Relaxed structures: F-43m CuI(100) on Pm-3m PbTiO3(100)

4 cells of CuI(100) on 5 of PbTiO3(100), with [01-1] along [012]; the film is strained by +3.8% and +3.8% in the plane and −5.7% along its normal. The learned potential PET-MAD placed the film on the substrate, for up to three pairs of terminations. DFT then relaxed up to 6 Å on each side of the interface, with the rest of the substrate held and the rest of the film rigid, and the same atoms of each slab alone.

The interface (28 Cu, 28 I, 75 O, 25 Pb and 25 Ti atoms), relaxed in r2SCAN+rVV10:
181
Lattice="3.9296 7.8592 0 -7.8592 3.9296 0 0 0 51.2" pbc="T T F"
O -3.872 2.022 6.669
O 0.057 2.022 6.669
O -5.832 3.98 6.673
O -1.902 3.98 6.673
O -3.872 5.951 6.669
O 0.057 5.951 6.669
O -5.832 7.91 6.673
O -1.902 7.91 6.673
O 2.028 7.91 6.673
O -3.872 9.881 6.669
Ti -2.044 1.895 6.813
Ti -5.974 5.824 6.813
Ti -2.044 5.824 6.813
Ti 1.885 5.824 6.813
Ti -2.044 9.754 6.813
Pb -4.052 3.829 8.505
Pb -0.123 3.828 8.505
Pb -4.052 7.758 8.505
Pb -0.123 7.758 8.505
Pb 3.807 7.758 8.505
O -1.912 2.011 8.638
O -5.841 5.941 8.638
O -1.912 5.941 8.638
O 2.018 5.941 8.638
O -1.912 9.871 8.638
O -3.887 2.012 10.636
O 0.042 2.012 10.636
O -5.838 3.965 10.638
O -1.908 3.965 10.638
O -3.887 5.941 10.636
O 0.043 5.941 10.636
O -5.838 7.894 10.638
O -1.908 7.894 10.638
O 2.021 7.894 10.638
O -3.887 9.871 10.636
Ti -2.035 1.903 10.658
Ti -5.965 5.833 10.658
Ti -2.035 5.833 10.658
Ti 1.895 5.833 10.658
Ti -2.035 9.762 10.658
Pb 0 0 12.578
O -1.965 1.965 12.578
Pb -3.93 3.93 12.578
Pb 0 3.93 12.578
O -5.894 5.894 12.578
O -1.965 5.894 12.578
O 1.965 5.894 12.578
Pb -3.93 7.859 12.578
Pb 0 7.859 12.578
O -1.965 9.824 12.578
O -3.93 1.965 14.543
Ti -1.965 1.965 14.543
O 0 1.965 14.543
O -5.894 3.93 14.543
O -1.965 3.93 14.543
O 1.965 3.93 14.543
Ti -5.894 5.894 14.543
O -3.93 5.894 14.543
Ti -1.965 5.894 14.543
O 0 5.894 14.543
Ti 1.965 5.894 14.543
O -1.965 7.859 14.543
O 1.965 7.859 14.543
O -3.93 9.824 14.543
Ti -1.965 9.824 14.543
Pb 0 0 16.508
O -1.965 1.965 16.508
Pb -3.93 3.93 16.508
Pb 0 3.93 16.508
O -5.894 5.894 16.508
O -1.965 5.894 16.508
O 1.965 5.894 16.508
Pb -3.93 7.859 16.508
Pb 0 7.859 16.508
O -1.965 9.824 16.508
O -3.93 1.965 18.473
Ti -1.965 1.965 18.473
O 0 1.965 18.473
O -5.894 3.93 18.473
O -1.965 3.93 18.473
O 1.965 3.93 18.473
Ti -5.894 5.894 18.473
O -3.93 5.894 18.473
Ti -1.965 5.894 18.473
O 0 5.894 18.473
Ti 1.965 5.894 18.473
O -1.965 7.859 18.473
O 1.965 7.859 18.473
O -3.93 9.824 18.473
Ti -1.965 9.824 18.473
Pb -0.121 0.135 20.416
O -1.921 1.88 20.418
Pb -0.138 4.02 20.401
Pb -4.072 4.084 20.412
O -5.834 5.832 20.413
O -1.873 5.854 20.425
Pb -4.072 7.989 20.42
Pb -0.124 7.971 20.378
O 2.001 5.863 20.456
O -1.904 9.771 20.464
O -1.84 3.878 22.333
O -3.901 5.793 22.333
O 0.05 1.875 22.367
Ti -2.057 2.028 22.421
Ti -2.043 5.965 22.422
Ti 1.87 5.952 22.446
O 2.05 7.822 22.439
O -5.802 7.866 22.404
O -3.882 9.751 22.432
Ti -2.034 9.921 22.443
O -5.798 3.887 22.482
O 0.039 5.833 22.531
Ti -5.972 6.008 22.461
O -1.878 7.811 22.469
O 0.02 9.711 22.485
Pb -0.232 0.214 24.283
O -1.796 1.95 24.281
O -2.047 5.656 24.289
O -5.766 5.904 24.301
Pb -4.077 8.099 24.321
Pb -0.201 8.07 24.275
Pb -0.43 3.996 24.355
Pb -4.109 4.362 24.369
O 2.161 5.894 24.419
O -1.954 9.648 24.432
Cu 1.243 5.639 26.066
Cu -1.407 10.349 26.133
I -3.075 2.111 27.406
I -0.848 6.064 27.437
I -6.862 4.066 27.511
I -4.937 8.013 27.549
Cu -1.95 4.057 28.788
Cu -5.872 6.015 28.943
Cu 0.04 8.024 28.926
Cu -3.903 9.964 28.907
I -0.015 3.086 30.282
I -3.872 5.043 30.288
I 1.99 7.024 30.325
I -1.945 8.973 30.324
Cu -0.961 1.12 31.715
Cu -4.891 3.085 31.715
Cu 1.004 5.05 31.715
Cu -2.926 7.015 31.715
I -2.926 2.103 33.126
I -6.856 4.067 33.126
I -0.961 6.032 33.126
I -4.891 7.997 33.126
Cu -1.944 4.067 34.538
Cu -5.873 6.032 34.538
Cu 0.021 7.997 34.538
Cu -3.908 9.962 34.538
I 0.021 3.085 35.95
I -3.908 5.05 35.95
I 1.986 7.015 35.95
I -1.943 8.979 35.95
Cu -0.961 1.12 37.361
Cu -4.891 3.085 37.361
Cu 1.004 5.05 37.361
Cu -2.926 7.015 37.361
I -2.926 2.103 38.773
I -6.856 4.067 38.773
I -0.961 6.032 38.773
I -4.891 7.997 38.773
Cu -1.944 4.067 40.184
Cu -5.873 6.032 40.184
Cu 0.021 7.997 40.184
Cu -3.908 9.962 40.184
I 0.039 3.075 41.632
I -3.908 5.05 41.555
I 1.987 7.015 41.555
I -1.926 8.969 41.632
Cu -0.882 1.035 43.163
Cu -4.773 3.067 43.16
Cu 1.122 5.032 43.16
Cu -2.846 6.93 43.163
Cu -2.622 4.413 43.799
Cu -4.587 10.308 43.799
I -2.866 2.014 44.549
I -6.741 4.079 44.549
I -0.847 6.043 44.549
I -4.831 7.908 44.549

The strained slab of F-43m CuI(100) alone (28 Cu and 28 I atoms), relaxed in r2SCAN+rVV10:
56
Lattice="3.9296 7.8592 0 -7.8592 3.9296 0 0 0 30.24" pbc="T T F"
I -2.829 2.161 6.525
I -6.848 4.177 6.518
I -0.95 6.141 6.515
I -4.796 8.056 6.524
Cu 0.663 4.363 7.285
Cu -1.302 10.254 7.275
Cu -1.86 4.154 7.903
Cu -5.854 6.144 7.915
Cu 0.039 8.108 7.914
Cu -3.822 10.046 7.904
I -3.891 5.064 9.442
I 2.004 7.028 9.442
I 0.026 3.08 9.524
I -1.938 8.975 9.522
Cu -0.951 1.114 10.89
Cu -4.881 3.078 10.89
Cu 1.013 5.043 10.89
Cu -2.916 7.008 10.89
I -2.916 2.096 12.302
I -6.846 4.061 12.302
I -0.951 6.026 12.302
I -4.881 7.99 12.302
Cu -1.934 4.061 13.714
Cu -5.863 6.026 13.714
Cu 0.031 7.99 13.714
Cu -3.899 9.955 13.714
I 0.031 3.078 15.125
I -3.899 5.043 15.125
I 1.996 7.008 15.125
I -1.934 8.973 15.125
Cu -0.951 1.114 16.537
Cu -4.881 3.078 16.537
Cu 1.013 5.043 16.537
Cu -2.916 7.008 16.537
I -2.916 2.096 17.948
I -6.846 4.061 17.948
I -0.951 6.026 17.948
I -4.881 7.99 17.948
Cu -1.934 4.061 19.36
Cu -5.863 6.026 19.36
Cu 0.031 7.99 19.36
Cu -3.899 9.955 19.36
I -3.898 5.043 20.731
I 1.996 7.008 20.731
I 0.049 3.068 20.807
I -1.916 8.963 20.807
Cu -0.872 1.029 22.339
Cu -4.763 3.06 22.336
Cu 1.131 5.025 22.336
Cu -2.837 6.923 22.339
Cu -2.612 4.407 22.974
Cu -4.577 10.301 22.974
I -2.857 2.007 23.725
I -6.731 4.072 23.725
I -0.837 6.037 23.725
I -4.822 7.901 23.725

The interface (28 Cu, 28 I, 75 O, 25 Pb and 25 Ti atoms), relaxed in r2SCAN+rVV10:
181
Lattice="3.9296 7.8592 0 -7.8592 3.9296 0 0 0 51.2" pbc="T T F"
O -2.101 1.958 6.733
Pb -7.421 3.977 6.747
Pb -3.491 3.977 6.747
Pb 0.438 3.977 6.747
O -6.03 5.888 6.733
O -2.101 5.888 6.733
O 1.829 5.888 6.733
Pb -3.491 7.907 6.747
Pb 0.438 7.907 6.747
O -2.101 9.817 6.733
Ti -1.837 1.986 8.607
O -6.017 3.921 8.616
O -2.087 3.921 8.616
O 1.842 3.921 8.616
Ti -5.766 5.916 8.607
Ti -1.837 5.916 8.607
Ti 2.093 5.916 8.607
O -2.087 7.851 8.616
O 1.842 7.851 8.616
Ti -1.837 9.846 8.607
O -0.039 1.934 8.654
O -3.969 5.864 8.654
O -0.039 5.864 8.654
O -3.969 9.793 8.654
O -0.039 9.793 8.654
O -2.051 1.951 10.63
O -5.981 5.88 10.63
O -2.051 5.88 10.63
O 1.879 5.88 10.63
O -2.051 9.81 10.63
Pb -7.649 3.962 10.662
Pb -3.72 3.962 10.662
Pb 0.21 3.962 10.662
Pb -3.72 7.891 10.662
Pb 0.21 7.891 10.662
O -3.93 1.965 12.59
Ti -1.965 1.965 12.59
O 0 1.965 12.59
O -5.894 3.93 12.59
O -1.965 3.93 12.59
O 1.965 3.93 12.59
Ti -5.894 5.894 12.59
O -3.93 5.894 12.59
Ti -1.965 5.894 12.59
O 0 5.894 12.59
Ti 1.965 5.894 12.59
O -1.965 7.859 12.59
O 1.965 7.859 12.59
O -3.93 9.824 12.59
Ti -1.965 9.824 12.59
Pb 0 0 14.555
O -1.965 1.965 14.555
Pb -3.93 3.93 14.555
Pb 0 3.93 14.555
O -5.894 5.894 14.555
O -1.965 5.894 14.555
O 1.965 5.894 14.555
Pb -3.93 7.859 14.555
Pb 0 7.859 14.555
O -1.965 9.824 14.555
O -3.93 1.965 16.52
Ti -1.965 1.965 16.52
O 0 1.965 16.52
O -5.894 3.93 16.52
O -1.965 3.93 16.52
O 1.965 3.93 16.52
Ti -5.894 5.894 16.52
O -3.93 5.894 16.52
Ti -1.965 5.894 16.52
O 0 5.894 16.52
Ti 1.965 5.894 16.52
O -1.965 7.859 16.52
O 1.965 7.859 16.52
O -3.93 9.824 16.52
Ti -1.965 9.824 16.52
Pb 0 0 18.485
O -1.965 1.965 18.485
Pb -3.93 3.93 18.485
Pb 0 3.93 18.485
O -5.894 5.894 18.485
O -1.965 5.894 18.485
O 1.965 5.894 18.485
Pb -3.93 7.859 18.485
Pb 0 7.859 18.485
O -1.965 9.824 18.485
Ti -2.009 2.035 20.408
O -5.848 3.903 20.41
O -1.925 3.894 20.45
O -3.897 5.846 20.415
O 0.029 5.86 20.442
Ti 1.907 5.947 20.435
Ti -5.957 5.958 20.435
Ti -2.036 5.956 20.407
O -5.857 7.827 20.447
O -1.908 7.832 20.446
O 2.005 7.816 20.423
O 0.037 9.758 20.398
Ti -2.022 9.899 20.404
O 0.028 1.917 20.457
O -3.891 9.783 20.478
Pb -0.073 7.974 22.34
O -2.006 1.823 22.418
O -5.808 5.8 22.444
O -1.943 5.866 22.417
O -1.799 9.848 22.408
Pb -0.108 0.059 22.531
Pb -4.032 4.081 22.507
O 1.97 5.883 22.469
Pb -0.057 4.064 22.551
Pb -4.055 7.988 22.588
Ti -2.02 2.09 24.247
O -1.917 3.889 24.228
Ti -1.993 6.009 24.247
O -3.84 9.813 24.204
Ti -1.994 9.886 24.241
O -0.005 1.901 24.262
Ti -6.028 5.976 24.329
O -1.934 7.836 24.278
O 0.016 5.826 24.426
Ti 1.89 5.949 24.388
O -5.854 7.801 24.351
O -5.755 3.87 24.458
O -3.855 5.807 24.495
O 1.983 7.793 24.532
O 0.062 9.7 24.506
Cu 0.438 8.02 25.73
Cu -4.444 4.709 26.07
I -6.507 5.65 27.346
I 2.832 5.758 27.265
I -2.684 3.527 27.433
I -1.164 7.75 27.568
Cu -3.838 11.556 28.622
Cu -1.857 5.561 28.843
Cu -5.715 7.708 28.754
Cu 0.091 9.597 28.929
I 0.158 4.673 30.225
I -3.808 6.661 30.223
I 2.129 8.61 30.207
I -1.921 10.638 30.218
Cu -0.863 2.736 31.625
Cu -4.793 4.701 31.625
Cu 1.101 6.665 31.625
Cu -2.828 8.63 31.625
I -2.828 3.718 33.037
I -6.758 5.683 33.037
I -0.863 7.648 33.037
I -4.793 9.613 33.037
Cu -1.846 5.683 34.448
Cu -5.775 7.648 34.448
Cu 0.119 9.613 34.448
Cu -3.811 11.577 34.448
I 0.119 4.701 35.86
I -3.811 6.665 35.86
I 2.084 8.63 35.86
I -1.846 10.595 35.86
Cu -0.863 2.736 37.272
Cu -4.793 4.701 37.272
Cu 1.101 6.665 37.272
Cu -2.828 8.63 37.272
I -2.828 3.718 38.683
I -6.758 5.683 38.683
I -0.863 7.648 38.683
I -4.793 9.613 38.683
Cu -1.846 5.683 40.095
Cu -5.775 7.648 40.095
Cu 0.119 9.613 40.095
Cu -3.811 11.577 40.095
I 0.137 4.691 41.542
I -3.81 6.666 41.466
I 2.084 8.63 41.466
I -1.828 10.585 41.542
Cu -0.784 2.651 43.074
Cu -4.675 4.682 43.071
Cu 1.219 6.647 43.071
Cu -2.749 8.545 43.074
Cu -2.524 6.029 43.709
Cu 3.37 7.994 43.709
I -2.769 3.629 44.459
I -6.643 5.694 44.459
I -0.749 7.659 44.459
I -4.734 9.523 44.459

The interface (28 Cu, 28 I, 75 O, 25 Pb and 25 Ti atoms), relaxed in r2SCAN+rVV10:
181
Lattice="3.9296 7.8592 0 -7.8592 3.9296 0 0 0 56" pbc="T T F"
O -3.872 2.022 7.399
O 0.057 2.022 7.399
O -5.832 3.98 7.404
O -1.902 3.98 7.404
O -3.872 5.951 7.399
O 0.057 5.951 7.399
O -5.832 7.91 7.404
O -1.902 7.91 7.404
O 2.028 7.91 7.404
O -3.872 9.881 7.399
Ti -2.044 1.895 7.544
Ti -5.974 5.824 7.544
Ti -2.044 5.824 7.544
Ti 1.885 5.824 7.544
Ti -2.044 9.754 7.544
Pb -4.052 3.829 9.235
Pb -0.123 3.828 9.235
Pb -4.052 7.758 9.235
Pb -0.123 7.758 9.235
Pb 3.807 7.758 9.235
O -1.912 2.011 9.368
O -5.841 5.941 9.368
O -1.912 5.941 9.368
O 2.018 5.941 9.368
O -1.912 9.871 9.368
Ti -2.035 1.903 11.388
O -3.887 2.012 11.366
O 0.042 2.012 11.366
O -5.838 3.965 11.368
O -1.908 3.965 11.368
Ti -5.965 5.833 11.388
Ti -2.035 5.833 11.388
Ti 1.895 5.833 11.388
O -3.887 5.941 11.366
O 0.043 5.941 11.366
O -5.838 7.894 11.368
O -1.908 7.894 11.368
O 2.021 7.894 11.368
Ti -2.035 9.762 11.388
O -3.887 9.871 11.366
Pb 0 0 13.309
O -1.965 1.965 13.309
Pb -3.93 3.93 13.309
Pb 0 3.93 13.309
O -5.894 5.894 13.309
O -1.965 5.894 13.309
O 1.965 5.894 13.309
Pb -3.93 7.859 13.309
Pb 0 7.859 13.309
O -1.965 9.824 13.309
O -3.93 1.965 15.274
Ti -1.965 1.965 15.274
O 0 1.965 15.274
O -5.894 3.93 15.274
O -1.965 3.93 15.274
O 1.965 3.93 15.274
Ti -5.894 5.894 15.274
O -3.93 5.894 15.274
Ti -1.965 5.894 15.274
O 0 5.894 15.274
Ti 1.965 5.894 15.274
O -1.965 7.859 15.274
O 1.965 7.859 15.274
O -3.93 9.824 15.274
Ti -1.965 9.824 15.274
Pb 0 0 17.238
O -1.965 1.965 17.238
Pb -3.93 3.93 17.238
Pb 0 3.93 17.238
O -5.894 5.894 17.238
O -1.965 5.894 17.238
O 1.965 5.894 17.238
Pb -3.93 7.859 17.238
Pb 0 7.859 17.238
O -1.965 9.824 17.238
O -3.93 1.965 19.203
Ti -1.965 1.965 19.203
O 0 1.965 19.203
O -5.894 3.93 19.203
O -1.965 3.93 19.203
O 1.965 3.93 19.203
Ti -5.894 5.894 19.203
O -3.93 5.894 19.203
Ti -1.965 5.894 19.203
O 0 5.894 19.203
Ti 1.965 5.894 19.203
O -1.965 7.859 19.203
O 1.965 7.859 19.203
O -3.93 9.824 19.203
Ti -1.965 9.824 19.203
Pb -4.099 3.805 21.133
Pb -0.153 3.801 21.124
Pb -4.086 7.744 21.123
Pb -0.155 7.745 21.129
Pb 3.771 7.733 21.137
O -1.893 2.014 21.163
O -1.891 5.948 21.163
O 2.031 5.946 21.164
O -5.834 5.952 21.16
O -1.903 9.872 21.16
O -3.895 2.057 23.147
O -3.884 5.991 23.138
Ti -2.075 1.9 23.192
O 0.039 2.066 23.173
O -5.776 3.963 23.154
O -1.841 3.957 23.169
Ti -5.999 5.834 23.189
Ti -2.06 5.824 23.176
Ti 1.87 5.823 23.198
O 0.039 6.003 23.165
O -5.778 7.888 23.173
O -1.852 7.89 23.186
O 2.087 7.891 23.176
Ti -2.06 9.763 23.208
O -3.894 9.928 23.166
Pb -0.367 3.738 25.037
Pb -4.303 3.776 25.045
Pb -4.221 7.64 25.007
Pb -0.338 7.629 25.036
Pb 3.566 7.662 25.041
O -1.863 2.013 25.065
O -5.75 5.927 25.059
O -1.864 5.932 25.064
O 2.058 5.955 25.069
O -1.859 9.896 25.065
I -3.022 2.048 28.146
I 2.108 4.439 28.19
Cu -2.791 3.379 30.23
Cu -5.896 6.943 30.218
Cu -0.038 8.924 30.218
Cu -4.742 9.292 30.261
I -4.354 5.163 31.24
I -0.421 3.195 31.313
I 1.527 7.143 31.328
I -2.39 9.088 31.252
Cu -1.406 1.241 32.709
Cu -5.331 3.196 32.688
Cu 0.56 5.159 32.702
Cu -3.38 7.123 32.692
I -3.373 2.216 34.13
I -7.302 4.181 34.13
I -1.408 6.146 34.13
I -5.337 8.111 34.13
Cu -2.39 4.181 35.541
Cu -6.32 6.146 35.541
Cu -0.425 8.111 35.541
Cu -4.355 10.075 35.541
I -0.425 3.199 36.953
I -4.355 5.163 36.953
I 1.54 7.128 36.953
I -2.39 9.093 36.953
Cu -1.408 1.234 38.365
Cu -5.337 3.199 38.365
Cu 0.557 5.163 38.365
Cu -3.373 7.128 38.365
I -3.373 2.216 39.776
I -7.302 4.181 39.776
I -1.408 6.146 39.776
I -5.337 8.111 39.776
Cu -2.39 4.181 41.188
Cu -6.32 6.146 41.188
Cu -0.425 8.111 41.188
Cu -4.355 10.075 41.188
I -0.425 3.199 42.6
I -4.355 5.163 42.6
I 1.54 7.128 42.6
I -2.39 9.093 42.6
Cu -1.404 1.229 44.03
Cu -5.336 3.195 44.031
Cu 0.558 5.16 44.031
Cu -3.368 7.124 44.03
I -3.367 2.223 45.436
I -7.298 4.187 45.439
I -1.403 6.152 45.439
I -5.332 8.117 45.436
Cu 0.777 2.606 46.515
Cu -1.624 3.807 46.522
Cu -1.188 8.5 46.515
Cu -3.589 9.701 46.522
I -0.415 3.212 48.603
I -2.38 9.106 48.603

The strained slab of F-43m CuI(100) alone (28 Cu and 28 I atoms), relaxed in r2SCAN+rVV10:
56
Lattice="3.9296 7.8592 0 -7.8592 3.9296 0 0 0 33.6" pbc="T T F"
I -3.373 2.196 6.573
I -5.339 8.092 6.571
Cu -2.765 3.378 8.661
Cu -5.913 6.899 8.66
Cu -0.02 8.866 8.665
Cu -4.731 9.273 8.658
I -0.412 3.172 9.72
I -4.342 5.139 9.722
I 1.553 7.104 9.722
I -2.379 9.066 9.72
Cu -1.394 1.208 11.134
Cu -5.318 3.167 11.131
Cu 0.576 5.133 11.132
Cu -3.358 7.101 11.136
I -3.355 2.192 12.566
I -7.285 4.156 12.566
I -1.39 6.121 12.566
I -5.32 8.086 12.566
Cu -2.373 4.156 13.978
Cu -6.302 6.121 13.978
Cu -0.408 8.086 13.978
Cu -4.337 10.051 13.978
I -0.408 3.174 15.39
I -4.337 5.139 15.39
I 1.557 7.104 15.39
I -2.373 9.068 15.39
Cu -1.39 1.209 16.801
Cu -5.32 3.174 16.801
Cu 0.575 5.139 16.801
Cu -3.355 7.104 16.801
I -3.355 2.192 18.213
I -7.285 4.156 18.213
I -1.39 6.121 18.213
I -5.32 8.086 18.213
Cu -2.373 4.156 19.625
Cu -6.302 6.121 19.625
Cu -0.408 8.086 19.625
Cu -4.337 10.051 19.625
I -0.408 3.174 21.036
I -4.337 5.139 21.036
I 1.557 7.104 21.036
I -2.373 9.068 21.036
Cu -1.386 1.205 22.466
Cu -5.319 3.171 22.467
Cu 0.576 5.136 22.467
Cu -3.351 7.099 22.466
I -3.349 2.198 23.872
I -7.28 4.163 23.875
I -1.386 6.127 23.875
I -5.314 8.092 23.872
Cu 0.794 2.581 24.951
Cu -1.607 3.782 24.958
Cu -1.17 8.476 24.951
Cu -3.571 9.676 24.958
I -0.398 3.188 27.039
I -2.362 9.082 27.039
